Relaxed surfaces of Cu4GeNi (P21/m)

Miller indices refer to the conventional cell with roughly a = 5.0 Å, b = 4.1 Å, c = 7.8 Å, beta = 119.0°. A slab's termination, or an adsorbate's site, needn't be the most stable one. Unless it was free, the lattice is the bulk crystal's, which may come from another functional.

A (001) slab (16 Cu, 4 Ge and 4 Ni atoms), relaxed in r2SCAN:
24
Lattice="4.1336 0 0 0 5.0125 0 0 0 26.3454" pbc="T T F"
Ge 3.1 2.523 7.198
Ni 3.1 0 7.319
Cu 1.033 1.251 7.923
Cu 1.033 3.773 7.915
Cu 3.1 1.253 9.413
Cu 3.1 3.769 9.442
Cu 1.033 2.523 10.181
Cu 1.033 5.003 10.189
Cu 3.1 2.516 11.605
Cu 3.1 5.011 11.625
Ge 1.033 1.259 12.449
Ni 1.033 3.754 12.488
Ni 3.1 1.259 13.858
Ge 3.1 3.753 13.896
Cu 1.033 0.002 14.72
Cu 1.033 2.497 14.74
Cu 3.1 0.01 16.156
Cu 3.1 2.489 16.164
Cu 1.033 1.243 16.903
Cu 1.033 3.759 16.933
Cu 3.1 1.24 18.431
Cu 3.1 3.762 18.422
Ni 1.033 0 19.026
Ge 1.033 2.49 19.147

A (100) slab (24 Cu, 6 Ge and 6 Ni atoms), relaxed in r2SCAN:
36
Lattice="4.1336 0 0 0 7.7206 0 0 0 25.8313" pbc="T T F"
Ge 1.033 6.446 7.132
Cu 1.033 1.362 7.193
Cu 1.033 3.915 7.17
Cu 3.1 0.1 7.695
Cu 3.1 2.682 7.734
Ni 3.1 5.32 7.792
Cu 1.033 2.585 9.257
Cu 1.033 5.121 9.332
Ni 1.033 7.668 9.319
Cu 3.1 1.331 9.91
Cu 3.1 3.881 9.95
Ge 3.1 6.461 9.974
Ge 1.033 1.241 11.457
Cu 1.033 3.784 11.497
Cu 1.033 6.351 11.524
Ni 3.1 0.017 12.125
Cu 3.1 2.574 12.153
Cu 3.1 5.113 12.174
Ni 1.033 2.387 13.706
Cu 1.033 5.012 13.657
Cu 1.033 7.551 13.678
Cu 3.1 3.774 14.307
Cu 3.1 6.341 14.335
Ge 3.1 1.163 14.374
Cu 1.033 1.073 15.921
Ge 1.033 3.664 15.857
Cu 1.033 6.244 15.881
Ni 3.1 2.457 16.513
Cu 3.1 5.004 16.5
Cu 3.1 7.54 16.574
Ni 1.033 4.805 18.04
Cu 1.033 2.304 18.136
Cu 1.033 7.443 18.097
Cu 3.1 1.043 18.638
Ge 3.1 3.679 18.699
Cu 3.1 6.21 18.661

A (010) slab (24 Cu, 6 Ge and 6 Ni atoms), relaxed in r2SCAN:
36
Lattice="5.0125 0 0 1.309 6.7744 0 0 0 24.4741" pbc="T T F"
Ge 3.776 0.695 6.96
Cu 2.533 2.946 7.067
Cu 5.051 2.942 7.081
Cu 1.304 5.188 7.067
Cu 3.818 5.192 7.071
Ni 1.265 0.647 7.212
Cu 2.519 1.583 9.148
Cu 1.261 3.776 9.105
Cu 3.802 3.811 9.119
Ni 5.068 6.122 9.143
Cu 5.014 1.562 9.163
Ge 2.558 6.052 9.164
Ni 1.257 0.681 11.217
Ge 3.767 0.716 11.217
Cu 2.522 2.958 11.202
Cu 5.06 2.99 11.2
Cu 1.296 5.194 11.189
Cu 3.825 5.184 11.194
Cu 2.497 1.59 13.28
Cu 5.026 1.581 13.285
Cu 1.261 3.784 13.274
Cu 3.799 3.817 13.272
Ge 2.555 6.058 13.257
Ni 5.065 6.094 13.257
Ni 1.254 0.653 15.331
Ge 3.764 0.722 15.31
Cu 1.308 5.213 15.311
Cu 3.802 5.192 15.326
Cu 2.52 2.963 15.355
Cu 5.06 2.998 15.369
Ni 5.056 6.128 17.262
Cu 2.503 1.582 17.403
Cu 5.018 1.586 17.407
Cu 1.27 3.832 17.393
Cu 3.789 3.828 17.407
Ge 2.545 6.079 17.514
